Relaxed crystal structures

Na2CaHfH8 (I-4), relaxed in r2SCAN:
{"group": "I-4", "cell": {"a": 5.398, "c": 9.722}, "sites": [["Na", "2a", 0, 0, 0], ["Na", "2c", 0, 0.5, 0.25], ["Ca", "2b", 0, 0, 0.5], ["Hf", "2d", 0, 0.5, 0.75], ["H", "8g", 0.1417, 0.3399, 0.9127], ["H", "8g", 0.1911, 0.215, 0.6806]]}

SrCaRhH5 (P4/nmm), relaxed in r2SCAN:
{"group": "P4/nmm", "origin": 2, "cell": {"a": 5.191, "c": 7.548}, "sites": [["Ca", "2a", 0.75, 0.25, 0], ["Sr", "2b", 0.75, 0.25, 0.5], ["Rh", "2c", 0.25, 0.25, 0.2412], ["H", "2c", 0.25, 0.25, 0.4836], ["H", "8j", 0.4772, 0.4772, 0.2265]]}

BaCaRhH5 (P4/nmm), relaxed in r2SCAN:
{"group": "P4/nmm", "origin": 2, "cell": {"a": 5.349, "c": 7.786}, "sites": [["Ca", "2a", 0.75, 0.25, 0], ["Ba", "2b", 0.75, 0.25, 0.5], ["Rh", "2c", 0.25, 0.25, 0.2248], ["H", "2c", 0.25, 0.25, 0.4648], ["H", "8j", 0.4714, 0.4714, 0.2114]]}
